Relaxed structures from a DFT study of As on Pt's site at the intrinsic stacking fault on (111) in Pt (Fm-3m)

They can include metastable forms and reference structures, such as a clean host or a free molecule. Learned potentials proposed many of the starting structures, and made any amorphous part.

A guest at one site (AsPt131), relaxed in r2SCAN:
132
Lattice="8.3613 -4.8274 0 0 9.6548 0 0 0 25.1164" pbc="T T T"
Pt 8.357 -3.232 2.234
Pt 4.17 -0.802 2.239
Pt 6.963 -0.816 2.238
Pt 2.783 1.606 2.239
Pt 5.578 1.609 2.238
Pt 8.357 1.606 2.239
Pt 1.391 4.011 2.238
Pt 4.183 4.025 2.239
Pt 6.972 4.025 2.234
Pt 2.775 6.437 2.238
Pt 5.57 6.434 2.239
Pt 1.381 8.852 2.234
Pt 5.573 -1.612 4.517
Pt 8.357 -1.598 4.528
Pt 1.389 0.801 4.508
Pt 4.175 0.8 4.517
Pt 6.962 0.804 4.517
Pt 2.781 3.216 4.517
Pt 5.558 3.208 4.528
Pt 8.357 3.216 4.508
Pt 1.391 5.631 4.517
Pt 4.178 5.627 4.517
Pt 6.964 5.629 4.508
Pt 2.796 8.036 4.528
Pt 6.966 -2.417 6.788
Pt 2.781 -0.004 6.788
Pt 5.57 -0.003 6.791
Pt 8.357 0.005 6.796
Pt 1.387 2.41 6.788
Pt 4.17 2.407 6.796
Pt 6.963 2.414 6.788
Pt 2.783 4.825 6.791
Pt 5.572 4.823 6.788
Pt 8.357 4.825 6.782
Pt 1.39 7.241 6.788
Pt 4.183 7.235 6.796
Pt 8.357 -3.221 9.053
Pt 4.176 -0.806 9.057
Pt 6.963 -0.808 9.056
Pt 2.783 1.607 9.054
Pt 5.571 1.607 9.056
Pt 8.357 1.607 9.054
Pt 1.39 4.019 9.056
Pt 4.178 4.021 9.056
Pt 6.964 4.02 9.053
Pt 2.782 6.435 9.056
Pt 5.57 6.434 9.054
Pt 1.389 8.848 9.053
Pt 5.571 -1.611 11.353
Pt 8.357 -1.61 11.355
Pt 1.389 0.802 11.351
Pt 4.176 0.801 11.353
Pt 6.963 0.803 11.353
Pt 2.782 3.216 11.353
Pt 5.569 3.215 11.355
Pt 8.357 3.216 11.351
Pt 1.39 5.63 11.353
Pt 4.177 5.629 11.353
Pt 6.964 5.629 11.351
Pt 2.784 8.043 11.355
Pt 8.357 -3.221 13.682
Pt 4.176 -0.805 13.682
Pt 6.963 -0.807 13.682
Pt 2.785 1.608 13.68
Pt 5.571 1.607 13.682
Pt 8.357 1.605 13.68
Pt 1.39 4.02 13.682
Pt 4.177 4.022 13.682
Pt 6.964 4.021 13.682
Pt 2.782 6.434 13.682
Pt 5.568 6.436 13.68
Pt 1.389 8.848 13.682
Pt 5.57 -1.612 15.979
Pt 8.357 -1.615 15.978
Pt 1.389 0.802 15.981
Pt 4.176 0.803 15.979
Pt 6.964 0.802 15.979
Pt 2.783 3.216 15.979
Pt 5.573 3.218 15.978
Pt 8.357 3.216 15.981
Pt 1.389 5.63 15.979
Pt 4.177 5.63 15.979
Pt 6.963 5.63 15.981
Pt 2.78 8.045 15.979
Pt 6.961 -2.419 18.248
Pt 2.782 0.002 18.248
Pt 5.57 -0.002 18.245
Pt 8.357 -0.014 18.236
Pt 1.392 2.408 18.248
Pt 4.187 2.417 18.236
Pt 6.967 2.41 18.248
Pt 2.783 4.825 18.245
Pt 5.571 4.829 18.248
Pt 1.385 7.238 18.248
Pt 4.166 7.245 18.236
Pt 8.357 4.825 18.252
Pt 8.357 -3.219 20.524
Pt 4.177 -0.808 20.518
Pt 6.964 -0.806 20.518
Pt 2.792 1.612 20.511
Pt 5.569 1.606 20.518
Pt 8.357 1.596 20.511
Pt 1.389 4.021 20.518
Pt 4.176 4.02 20.518
Pt 6.962 4.019 20.525
Pt 2.784 6.434 20.518
Pt 5.56 6.44 20.51
Pt 1.391 8.847 20.525
Pt 5.579 -1.613 22.8
Pt 8.357 -1.6 22.802
Pt 1.394 0.805 22.803
Pt 4.171 0.794 22.8
Pt 6.96 0.81 22.8
Pt 2.774 3.215 22.8
Pt 5.56 3.209 22.802
Pt 8.357 3.21 22.803
Pt 1.393 5.638 22.8
Pt 4.182 5.622 22.8
Pt 6.959 5.632 22.802
Pt 2.793 8.037 22.802
As 8.356 4.828 24.883
Pt 6.972 -2.425 25.085
Pt 2.772 -0.006 25.085
Pt 5.57 -0.003 25.077
Pt 8.357 0.001 25.08
Pt 1.381 2.403 25.085
Pt 4.173 2.409 25.08
Pt 6.967 2.422 25.085
Pt 2.783 4.825 25.077
Pt 5.582 4.821 25.085
Pt 4.18 7.236 25.08
Pt 1.386 7.25 25.085
